Relaxed structures from a DFT study of N at the coincidence interface of Rh(111) with N-terminated TiN(111)

They can include metastable forms and reference structures, such as a clean host or a free molecule. Learned potentials proposed many of the starting structures, and made any amorphous part.

A periodic cell (N53Rh95Ti39), relaxed in r2SCAN with the first 42 atoms held:
187
Lattice="10.7495 0 0 -5.3747 9.3093 0 -5.3747 3.1031 21.6533" pbc="T T T"
Ti 5.374 3.112 17.783
Ti -2.484 3.81 17.783
Ti 0.38 4.551 17.793
Ti 3.301 5.223 17.793
Ti -4.519 5.936 17.786
Ti -1.626 6.723 17.834
Ti 1.259 7.416 17.793
Ti -6.606 8.067 17.834
Ti -0.823 9.596 17.786
Ti -8.7 10.267 17.783
Ti -5.842 10.967 17.786
Ti -2.952 11.709 17.834
Ti -3.728 8.833 17.927
N 0.761 2.892 18.72
N 3.7 3.566 18.724
N -1.254 5.034 18.724
N 1.647 5.73 18.673
N -6.202 6.382 18.72
N -0.368 7.916 18.72
N 2.494 8.59 18.724
N -3.282 7.118 18.843
N -5.437 9.304 18.843
N -2.466 10.077 18.843
N -4.146 4.289 18.853
N 0.416 10.743 18.853
N -7.455 11.467 18.853
Rh -2.357 3.338 20.601
Rh 0.396 3.372 20.629
Rh 3.08 3.438 20.626
Rh -5.03 3.458 20.601
Rh -1.055 5.634 20.626
Rh -6.436 5.826 20.629
Rh -3.788 5.757 20.551
Rh -2.447 7.959 20.623
Rh 0.23 7.992 20.629
Rh -7.835 8.117 20.626
Rh -5.126 8.16 20.623
Rh -1.035 10.319 20.551
Rh -9.172 10.393 20.601
Rh -6.362 10.422 20.551
Rh -3.612 10.38 20.623
Rh 1.647 5.73 20.652
Rh 2.984 1.823 1.135
Rh 0.3 1.859 1.135
Rh 1.625 4.16 1.141
Rh -2.387 6.528 1.135
Rh 0.318 6.543 1.131
Rh 3.033 6.479 1.133
Rh 5.689 6.486 1.136
Rh -1.017 8.838 1.134
Rh 4.373 8.83 1.136
Rh 5.695 1.844 1.155
Rh 8.379 1.856 1.157
Rh 4.329 4.139 1.153
Rh -1.05 4.207 1.153
Rh 7.026 4.172 1.157
Rh -3.719 8.831 1.156
Rh 1.697 8.837 1.151
Rh -1.02 1.063 3.331
Rh 1.663 1.068 3.325
Rh 4.348 1.072 3.323
Rh 7.047 1.069 3.337
Rh -2.365 3.404 3.343
Rh 0.323 3.397 3.337
Rh 3.006 3.401 3.339
Rh 5.695 3.404 3.336
Rh -3.705 5.732 3.332
Rh -1.021 5.73 3.339
Rh 1.668 5.727 3.33
Rh 4.352 5.731 3.326
Rh 0.324 8.047 3.318
Rh 3.015 8.046 3.333
Rh -5.051 8.051 3.326
Rh -2.366 8.054 3.321
Rh -1.013 2.619 5.512
Rh 1.67 2.624 5.523
Rh 4.354 2.622 5.517
Rh 7.046 2.618 5.539
Rh -2.362 4.947 5.533
Rh 0.331 4.942 5.517
Rh 5.711 4.949 5.522
Rh 3.028 4.951 5.524
Rh -3.697 7.279 5.535
Rh -1.008 7.276 5.522
Rh 1.668 7.276 5.513
Rh 4.366 7.278 5.53
Rh -5.045 9.604 5.526
Rh -2.358 9.614 5.523
Rh 0.331 9.611 5.485
Rh 3.016 9.612 5.536
Rh -2.309 1.836 7.731
Rh 0.358 1.824 7.723
Rh 3.011 1.887 7.714
Rh 5.73 1.945 7.738
Rh -0.981 4.139 7.712
Rh -3.645 4.195 7.742
Rh 1.699 4.176 7.712
Rh 4.391 4.207 7.718
Rh -5.02 6.525 7.723
Rh -2.333 6.487 7.729
Rh 0.34 6.454 7.7
Rh 3.018 6.512 7.711
Rh -3.698 8.834 7.708
Rh -1.076 8.813 7.698
Rh 1.718 8.826 7.716
Rh 4.373 8.828 7.725
N 0.299 9.618 8.818
Rh -2.31 3.271 9.889
Rh 0.42 3.332 9.892
Rh 3.124 3.44 9.892
Rh -0.993 5.615 9.898
Rh -3.636 5.689 9.937
Rh 1.682 5.721 9.87
Rh 4.387 5.809 9.9
Rh -2.432 7.972 9.95
Rh -5.067 8.119 9.923
Rh 2.994 8.066 9.894
Rh -6.417 10.342 9.94
Rh -3.604 10.369 9.909
Rh 5.799 3.504 9.959
Rh 0.258 7.976 9.975
Rh -0.929 10.431 10.131
N -2.079 2.144 11.637
N -4.188 4.344 11.693
N -3.319 7.175 11.685
N -5.39 9.305 11.666
N -2.506 10.046 11.686
N 0.339 10.743 11.739
N 0.785 2.875 11.798
N 3.646 3.56 11.822
N -1.271 5.075 11.802
N 1.638 5.735 11.849
N 4.535 6.433 11.799
N -0.427 7.878 11.83
N 2.477 8.592 11.759
Ti 6.988 2.623 12.589
Ti -0.878 3.38 12.665
Ti 2.017 4.056 12.733
Ti 4.9 4.753 12.706
Ti -2.952 5.521 12.744
Ti -0.019 6.225 12.74
Ti 2.895 6.937 12.721
Ti -4.985 7.657 12.74
Ti 0.838 9.088 12.685
Ti -7.035 9.811 12.691
Ti -4.156 10.509 12.731
Ti 4.089 1.888 12.782
Ti -2.104 8.353 12.753
N 5.356 3.109 14.044
N -2.508 3.819 14.022
N 2.046 10.278 14.022
N -5.813 10.975 14.044
N 2.444 2.386 14.086
N 0.386 4.537 14.086
N 3.289 5.258 14.089
N -4.562 5.982 14.061
N -1.681 6.697 14.076
N 1.225 7.413 14.086
N -6.627 8.127 14.057
N -3.743 8.841 14.064
N -0.861 9.556 14.072
Ti -4.153 4.285 15.241
Ti 0.414 10.752 15.245
Ti -7.468 11.478 15.225
Ti 0.786 2.855 15.263
Ti 3.705 3.564 15.271
Ti -1.281 5.029 15.258
Ti 1.64 5.738 15.261
Ti -6.194 6.441 15.262
Ti -3.321 7.181 15.292
Ti -0.431 7.91 15.267
Ti 2.487 8.617 15.255
Ti -5.387 9.303 15.282
Ti -2.519 10.025 15.297
N 2.047 4.059 16.438
N -0.017 6.214 16.436
N 2.885 6.93 16.434
N -3.733 2.63 16.463
N -0.856 3.341 16.453
N 4.955 4.771 16.455
N -2.913 5.486 16.468
N -4.969 7.648 16.499
N -2.09 8.362 16.502
N 0.817 9.087 16.455
N -7.048 9.8 16.462
N -4.153 10.498 16.499
N -1.247 11.223 16.47

A periodic cell (N53Rh95Ti39), relaxed in r2SCAN with the first 42 atoms held:
187
Lattice="10.7495 0 0 -5.3747 9.3093 0 -5.3747 3.1031 21.6533" pbc="T T T"
Ti 5.374 3.112 17.783
Ti -2.484 3.81 17.783
Ti 0.38 4.551 17.793
Ti 3.301 5.223 17.793
Ti -4.519 5.936 17.786
Ti -1.626 6.723 17.834
Ti 1.259 7.416 17.793
Ti -6.606 8.067 17.834
Ti -0.823 9.596 17.786
Ti -8.7 10.267 17.783
Ti -5.842 10.967 17.786
Ti -2.952 11.709 17.834
Ti -3.728 8.833 17.927
N 0.761 2.892 18.72
N 3.7 3.566 18.724
N -1.254 5.034 18.724
N 1.647 5.73 18.673
N -6.202 6.382 18.72
N -0.368 7.916 18.72
N 2.494 8.59 18.724
N -3.282 7.118 18.843
N -5.437 9.304 18.843
N -2.466 10.077 18.843
N -4.146 4.289 18.853
N 0.416 10.743 18.853
N -7.455 11.467 18.853
Rh -2.357 3.338 20.601
Rh 0.396 3.372 20.629
Rh 3.08 3.438 20.626
Rh -5.03 3.458 20.601
Rh -1.055 5.634 20.626
Rh -6.436 5.826 20.629
Rh -3.788 5.757 20.551
Rh -2.447 7.959 20.623
Rh 0.23 7.992 20.629
Rh -7.835 8.117 20.626
Rh -5.126 8.16 20.623
Rh -1.035 10.319 20.551
Rh -9.172 10.393 20.601
Rh -6.362 10.422 20.551
Rh -3.612 10.38 20.623
Rh 1.647 5.73 20.652
Rh 2.984 1.817 1.136
Rh 0.297 1.851 1.133
Rh 1.62 4.152 1.129
Rh -2.39 6.523 1.135
Rh 0.315 6.538 1.13
Rh 3.032 6.472 1.13
Rh 5.687 6.479 1.135
Rh -1.02 8.834 1.136
Rh 4.371 8.822 1.133
Rh 5.693 1.834 1.161
Rh 8.374 1.85 1.157
Rh 4.329 4.129 1.153
Rh -1.055 4.202 1.152
Rh 7.021 4.167 1.156
Rh -3.721 8.825 1.155
Rh 1.694 8.831 1.153
Rh -1.025 1.057 3.323
Rh 1.661 1.06 3.319
Rh 4.345 1.061 3.332
Rh 7.039 1.054 3.34
Rh -2.361 3.395 3.339
Rh 0.322 3.394 3.32
Rh 2.999 3.392 3.334
Rh -3.704 5.72 3.33
Rh -1.019 5.723 3.337
Rh 1.661 5.716 3.324
Rh 4.344 5.718 3.325
Rh -5.054 8.037 3.319
Rh -2.366 8.043 3.322
Rh 0.317 8.037 3.323
Rh 3.007 8.032 3.331
Rh 5.692 3.394 3.352
Rh -1.025 2.593 5.521
Rh 1.674 2.598 5.512
Rh 4.36 2.599 5.527
Rh 7.039 2.602 5.526
Rh -2.366 4.929 5.528
Rh 0.322 4.928 5.519
Rh 3.014 4.929 5.513
Rh 5.705 4.928 5.514
Rh -3.709 7.258 5.529
Rh -1.024 7.269 5.528
Rh 1.665 7.266 5.519
Rh 4.361 7.258 5.523
Rh -5.052 9.579 5.49
Rh -2.366 9.593 5.528
Rh 0.321 9.59 5.518
Rh 3.005 9.596 5.522
Rh 8.364 1.794 7.723
Rh 0.334 1.851 7.692
Rh 3.052 1.857 7.718
Rh 5.687 1.85 7.725
Rh -1.001 4.13 7.712
Rh -3.662 4.166 7.729
Rh 1.682 4.155 7.709
Rh 4.378 4.187 7.708
Rh -2.35 6.455 7.728
Rh 0.323 6.472 7.702
Rh 3.006 6.466 7.71
Rh 5.719 6.45 7.705
Rh -3.68 8.738 7.716
Rh 4.296 8.737 7.718
Rh -1.056 8.807 7.731
Rh 1.634 8.794 7.708
N -5.064 9.587 8.839
Rh -2.276 3.255 9.887
Rh 0.408 3.35 9.921
Rh 3.097 3.444 9.895
Rh 5.787 3.478 9.893
Rh -0.998 5.605 9.893
Rh 1.675 5.7 9.87
Rh 4.395 5.843 9.866
Rh -2.377 7.951 9.918
Rh 0.232 8.001 9.903
Rh 2.87 8.034 9.925
Rh -0.964 10.447 9.937
Rh 1.598 10.356 9.882
Rh -3.645 5.681 9.976
Rh -3.554 10.34 9.989
Rh -6.359 10.242 10.158
N -3.334 7.185 11.637
N -2.033 2.154 11.692
N -4.184 4.353 11.67
N -2.517 10.034 11.722
N 0.37 10.706 11.679
N 0.789 2.897 11.823
N 3.657 3.562 11.809
N -1.26 5.08 11.803
N 1.642 5.744 11.849
N 4.547 6.459 11.761
N -0.423 7.899 11.797
N 2.507 8.588 11.808
N -5.412 9.34 11.773
Ti 7.003 2.638 12.597
Ti 4.106 1.88 12.732
Ti -0.865 3.403 12.705
Ti 2.033 4.064 12.739
Ti 4.912 4.766 12.684
Ti -2.941 5.532 12.727
Ti -0.015 6.243 12.734
Ti 2.912 6.927 12.72
Ti -4.973 7.68 12.682
Ti -2.097 8.355 12.742
Ti 0.84 9.069 12.696
Ti -7.028 9.807 12.793
Ti -4.16 10.527 12.752
N 5.369 3.114 14.02
N -2.507 3.825 14.023
N -4.559 5.986 14.046
N 2.043 10.283 14.036
N 2.461 2.389 14.082
N 0.394 4.549 14.094
N 3.299 5.263 14.081
N -1.681 6.702 14.064
N 1.225 7.415 14.089
N -6.622 8.129 14.074
N -3.742 8.84 14.064
N -0.856 9.558 14.058
N -5.804 10.994 14.085
Ti -4.153 4.293 15.23
Ti 0.414 10.756 15.234
Ti -7.475 11.488 15.249
Ti 0.79 2.864 15.277
Ti 3.719 3.567 15.262
Ti -1.283 5.038 15.261
Ti 1.642 5.741 15.261
Ti -6.187 6.448 15.255
Ti -3.322 7.183 15.286
Ti -0.437 7.91 15.266
Ti 2.479 8.617 15.269
Ti -5.378 9.303 15.298
Ti -2.509 10.033 15.293
N 2.055 4.063 16.437
N -0.016 6.218 16.437
N 2.888 6.931 16.436
N -3.737 2.634 16.465
N -0.852 3.348 16.458
N 4.959 4.774 16.453
N -2.912 5.49 16.466
N -4.965 7.65 16.501
N -2.089 8.365 16.498
N 0.814 9.09 16.456
N -7.048 9.802 16.47
N -4.147 10.5 16.502
N -1.245 11.226 16.468

A periodic cell (N53Rh96Ti39), relaxed in r2SCAN with the first 42 atoms held:
188
Lattice="10.7495 0 0 -5.3747 9.3093 0 -5.3747 3.1031 21.6533" pbc="T T T"
Ti 5.374 3.112 17.783
Ti -2.484 3.81 17.783
Ti 0.38 4.551 17.793
Ti 3.301 5.223 17.793
Ti -4.519 5.936 17.786
Ti -1.626 6.723 17.834
Ti 1.259 7.416 17.793
Ti -6.606 8.067 17.834
Ti -0.823 9.596 17.786
Ti -8.7 10.267 17.783
Ti -5.842 10.967 17.786
Ti -2.952 11.709 17.834
Ti -3.728 8.833 17.927
N 0.761 2.892 18.72
N 3.7 3.566 18.724
N -1.254 5.034 18.724
N 1.647 5.73 18.673
N -6.202 6.382 18.72
N -0.368 7.916 18.72
N 2.494 8.59 18.724
N -3.282 7.118 18.843
N -5.437 9.304 18.843
N -2.466 10.077 18.843
N -4.146 4.289 18.853
N 0.416 10.743 18.853
N -7.455 11.467 18.853
Rh -2.357 3.338 20.601
Rh 0.396 3.372 20.629
Rh 3.08 3.438 20.626
Rh -5.03 3.458 20.601
Rh -1.055 5.634 20.626
Rh -6.436 5.826 20.629
Rh -3.788 5.757 20.551
Rh -2.447 7.959 20.623
Rh 0.23 7.992 20.629
Rh -7.835 8.117 20.626
Rh -5.126 8.16 20.623
Rh -1.035 10.319 20.551
Rh -9.172 10.393 20.601
Rh -6.362 10.422 20.551
Rh -3.612 10.38 20.623
Rh 1.647 5.73 20.652
Rh 2.975 1.822 1.131
Rh 0.288 1.855 1.131
Rh 4.319 4.136 1.146
Rh -1.065 4.206 1.149
Rh 1.61 4.158 1.127
Rh -2.399 6.526 1.132
Rh 0.307 6.543 1.127
Rh 3.023 6.477 1.127
Rh 5.678 6.483 1.132
Rh -1.027 8.838 1.132
Rh 1.685 8.835 1.149
Rh 4.362 8.827 1.131
Rh 5.684 1.842 1.153
Rh 8.366 1.855 1.153
Rh 7.012 4.172 1.151
Rh -3.729 8.829 1.152
Rh -1.041 1.066 3.318
Rh 1.649 1.069 3.311
Rh 4.331 1.067 3.324
Rh 7.022 1.062 3.333
Rh -2.379 3.402 3.332
Rh 0.307 3.403 3.314
Rh 2.985 3.399 3.327
Rh 5.675 3.397 3.334
Rh -3.722 5.727 3.326
Rh -1.034 5.731 3.331
Rh 1.646 5.725 3.32
Rh 4.329 5.725 3.318
Rh -5.07 8.045 3.312
Rh 0.303 8.044 3.317
Rh 2.991 8.041 3.327
Rh -2.381 8.051 3.316
Rh -1.047 2.612 5.509
Rh 1.656 2.614 5.503
Rh 4.341 2.614 5.516
Rh 7.018 2.619 5.518
Rh -2.389 4.944 5.518
Rh 0.301 4.943 5.511
Rh 2.994 4.94 5.504
Rh 5.683 4.939 5.509
Rh -3.732 7.264 5.519
Rh -1.042 7.279 5.519
Rh 1.645 7.277 5.512
Rh 4.34 7.262 5.513
Rh -5.071 9.595 5.477
Rh -2.381 9.604 5.516
Rh 0.301 9.604 5.509
Rh 2.983 9.61 5.516
Rh 8.324 1.82 7.709
Rh 0.313 1.897 7.655
Rh 3.024 1.87 7.712
Rh 5.652 1.861 7.714
Rh -1.024 4.157 7.697
Rh 1.656 4.177 7.699
Rh 4.34 4.198 7.698
Rh 7.054 4.182 7.711
Rh -2.37 6.476 7.717
Rh 0.297 6.489 7.698
Rh 2.974 6.484 7.699
Rh 5.689 6.475 7.715
Rh -3.679 8.786 7.655
Rh -1.066 8.819 7.721
Rh 1.6 8.81 7.705
Rh 4.255 8.776 7.669
N -5.103 9.607 8.849
Rh -2.338 3.311 9.861
Rh 0.376 3.361 9.922
Rh 3.059 3.439 9.896
Rh 5.74 3.474 9.884
Rh -1.022 5.628 9.893
Rh 1.64 5.71 9.868
Rh 4.326 5.781 9.885
Rh -2.406 7.947 9.943
Rh 0.207 8.012 9.899
Rh 2.858 8.051 9.912
Rh -1.006 10.441 9.928
Rh 1.543 10.373 9.896
Rh -3.663 5.651 9.951
Rh -5.123 8.017 10.039
Rh -3.594 10.359 10.003
Rh -6.501 10.38 10.068
N -2.034 2.17 11.698
N -4.176 4.347 11.674
N -3.309 7.18 11.693
N -2.5 10.03 11.72
N 0.385 10.7 11.683
N 0.793 2.88 11.815
N 3.662 3.551 11.805
N -1.254 5.082 11.807
N 1.649 5.738 11.85
N 4.563 6.447 11.779
N -0.407 7.9 11.803
N 2.527 8.577 11.811
N -5.382 9.306 11.771
Ti 7.009 2.637 12.604
Ti 4.118 1.874 12.736
Ti -0.853 3.402 12.703
Ti 2.036 4.055 12.733
Ti 4.92 4.753 12.688
Ti -2.935 5.528 12.737
Ti -0.006 6.243 12.734
Ti 2.918 6.917 12.731
Ti -2.082 8.357 12.749
Ti 0.862 9.067 12.696
Ti -4.962 7.65 12.785
Ti -7.007 9.803 12.765
Ti -4.147 10.516 12.767
N 5.375 3.107 14.023
N -2.497 3.82 14.029
N 2.057 10.278 14.034
N 2.469 2.384 14.081
N 0.401 4.543 14.092
N 3.305 5.255 14.084
N -4.549 5.977 14.066
N -1.669 6.697 14.076
N 1.234 7.409 14.09
N -6.616 8.122 14.085
N -3.726 8.837 14.087
N -0.842 9.556 14.065
N -5.795 10.982 14.078
Ti -4.147 4.289 15.235
Ti 0.422 10.753 15.238
Ti -7.464 11.477 15.242
Ti 0.798 2.858 15.274
Ti 3.722 3.56 15.261
Ti -1.274 5.03 15.265
Ti 1.646 5.733 15.262
Ti -6.187 6.436 15.27
Ti -3.307 7.179 15.303
Ti -0.424 7.909 15.267
Ti 2.491 8.613 15.268
Ti -5.373 9.301 15.307
Ti -2.503 10.028 15.299
N 2.058 4.059 16.438
N -0.01 6.215 16.437
N 2.891 6.926 16.439
N -3.73 2.63 16.465
N -0.848 3.344 16.458
N 4.963 4.769 16.457
N -2.906 5.485 16.471
N -4.961 7.646 16.507
N -2.081 8.362 16.504
N 0.821 9.087 16.456
N -7.043 9.8 16.472
N -4.142 10.498 16.506
N -1.238 11.223 16.47

A periodic cell (N53Rh96Ti39), relaxed in r2SCAN with the first 42 atoms held:
188
Lattice="10.7495 0 0 -5.3747 9.3093 0 -5.3747 3.1031 21.6533" pbc="T T T"
Ti 5.374 3.112 17.783
Ti -2.484 3.81 17.783
Ti 0.38 4.551 17.793
Ti 3.301 5.223 17.793
Ti -4.519 5.936 17.786
Ti -1.626 6.723 17.834
Ti 1.259 7.416 17.793
Ti -6.606 8.067 17.834
Ti -0.823 9.596 17.786
Ti -8.7 10.267 17.783
Ti -5.842 10.967 17.786
Ti -2.952 11.709 17.834
Ti -3.728 8.833 17.927
N 0.761 2.892 18.72
N 3.7 3.566 18.724
N -1.254 5.034 18.724
N 1.647 5.73 18.673
N -6.202 6.382 18.72
N -0.368 7.916 18.72
N 2.494 8.59 18.724
N -3.282 7.118 18.843
N -5.437 9.304 18.843
N -2.466 10.077 18.843
N -4.146 4.289 18.853
N 0.416 10.743 18.853
N -7.455 11.467 18.853
Rh -2.357 3.338 20.601
Rh 0.396 3.372 20.629
Rh 3.08 3.438 20.626
Rh -5.03 3.458 20.601
Rh -1.055 5.634 20.626
Rh -6.436 5.826 20.629
Rh -3.788 5.757 20.551
Rh -2.447 7.959 20.623
Rh 0.23 7.992 20.629
Rh -7.835 8.117 20.626
Rh -5.126 8.16 20.623
Rh -1.035 10.319 20.551
Rh -9.172 10.393 20.601
Rh -6.362 10.422 20.551
Rh -3.612 10.38 20.623
Rh 1.647 5.73 20.652
Rh 2.974 1.832 1.131
Rh 0.29 1.866 1.13
Rh 4.32 4.146 1.148
Rh -1.062 4.215 1.146
Rh 1.613 4.167 1.131
Rh -2.397 6.535 1.13
Rh 3.025 6.486 1.127
Rh 5.679 6.493 1.132
Rh 0.309 6.551 1.127
Rh -1.026 8.847 1.131
Rh 1.689 8.845 1.147
Rh 4.365 8.837 1.133
Rh 5.686 1.851 1.152
Rh 8.371 1.863 1.153
Rh 7.017 4.179 1.153
Rh -3.728 8.839 1.153
Rh -1.035 1.077 3.324
Rh 1.646 1.083 3.317
Rh 4.329 1.085 3.317
Rh 7.03 1.081 3.328
Rh -2.38 3.418 3.334
Rh 0.309 3.415 3.321
Rh 2.988 3.415 3.331
Rh 5.676 3.417 3.329
Rh -3.722 5.744 3.324
Rh -1.035 5.744 3.329
Rh 1.653 5.742 3.32
Rh 4.335 5.743 3.319
Rh -5.067 8.063 3.32
Rh -2.383 8.066 3.314
Rh 0.307 8.06 3.31
Rh 2.999 8.059 3.327
Rh -1.036 2.637 5.504
Rh 1.643 2.642 5.513
Rh 4.327 2.641 5.511
Rh 7.03 2.64 5.522
Rh -2.383 4.966 5.518
Rh 0.306 4.96 5.503
Rh 3 4.97 5.509
Rh 5.688 4.966 5.514
Rh -3.724 7.296 5.52
Rh -1.035 7.294 5.513
Rh 1.646 7.293 5.504
Rh 4.343 7.294 5.52
Rh -5.071 9.622 5.515
Rh -2.387 9.63 5.513
Rh 0.303 9.628 5.473
Rh 2.994 9.633 5.523
Rh 0.322 1.849 7.706
Rh -2.345 1.854 7.721
Rh 2.961 1.908 7.699
Rh 5.666 1.982 7.685
Rh -3.679 4.23 7.723
Rh -1.005 4.171 7.693
Rh 1.665 4.205 7.699
Rh 4.348 4.244 7.71
Rh -5.053 6.55 7.71
Rh -2.361 6.517 7.708
Rh 0.308 6.481 7.691
Rh 2.989 6.529 7.703
Rh -1.112 8.826 7.666
Rh 1.675 8.829 7.672
Rh 4.34 8.842 7.709
Rh -3.733 8.851 7.688
N 0.316 9.697 8.871
Rh -2.301 3.355 9.865
Rh 0.391 3.369 9.893
Rh 3.077 3.484 9.89
Rh 5.757 3.589 9.943
Rh -1.018 5.649 9.89
Rh -3.659 5.756 9.91
Rh 1.654 5.75 9.868
Rh 4.355 5.841 9.891
Rh -2.464 8.007 9.941
Rh -5.104 8.137 9.916
Rh 2.953 8.088 9.912
Rh -6.425 10.371 9.929
Rh -3.696 10.394 9.886
Rh 0.209 7.996 9.961
Rh -1.128 10.442 10.041
Rh 1.619 10.488 10.1
N -2.073 2.139 11.67
N -4.179 4.308 11.726
N -3.308 7.16 11.674
N -5.376 9.292 11.677
N -2.502 10.036 11.671
N 0.79 2.863 11.792
N 3.662 3.539 11.806
N -1.264 5.064 11.797
N 1.644 5.721 11.849
N 4.549 6.41 11.805
N -0.403 7.88 11.839
N 2.535 8.55 11.813
N 0.396 10.702 11.801
Ti 7.019 2.628 12.686
Ti -0.869 3.373 12.674
Ti 2.029 4.035 12.727
Ti 4.915 4.726 12.701
Ti -2.949 5.511 12.733
Ti -0.015 6.213 12.739
Ti 2.912 6.893 12.735
Ti -4.973 7.638 12.741
Ti 0.875 9.049 12.727
Ti -6.986 9.781 12.734
Ti -4.142 10.498 12.739
Ti 4.105 1.858 12.751
Ti -2.089 8.339 12.751
N -2.495 3.813 14.036
N 2.068 10.262 14.05
N 2.462 2.373 14.078
N 5.366 3.098 14.053
N 0.395 4.524 14.083
N 3.299 5.242 14.093
N -4.551 5.972 14.064
N -1.672 6.688 14.075
N 1.235 7.393 14.099
N -6.609 8.113 14.073
N -3.729 8.829 14.062
N -0.849 9.542 14.077
N -5.796 10.968 14.052
Ti -7.457 11.463 15.241
Ti 0.795 2.846 15.264
Ti 3.717 3.551 15.267
Ti -4.147 4.285 15.251
Ti -1.279 5.016 15.26
Ti 1.645 5.724 15.266
Ti -6.186 6.435 15.265
Ti -3.31 7.176 15.29
Ti -0.426 7.897 15.272
Ti 2.498 8.61 15.269
Ti -5.367 9.293 15.29
Ti -2.508 10.019 15.294
Ti 0.418 10.742 15.256
N 2.053 4.051 16.439
N -0.012 6.208 16.437
N 2.892 6.919 16.439
N -3.728 2.625 16.468
N -0.847 3.337 16.456
N 4.961 4.766 16.458
N -2.907 5.482 16.471
N -4.961 7.642 16.502
N -2.084 8.357 16.502
N 0.822 9.079 16.46
N -7.038 9.792 16.471
N -4.144 10.492 16.502
N -1.242 11.217 16.473
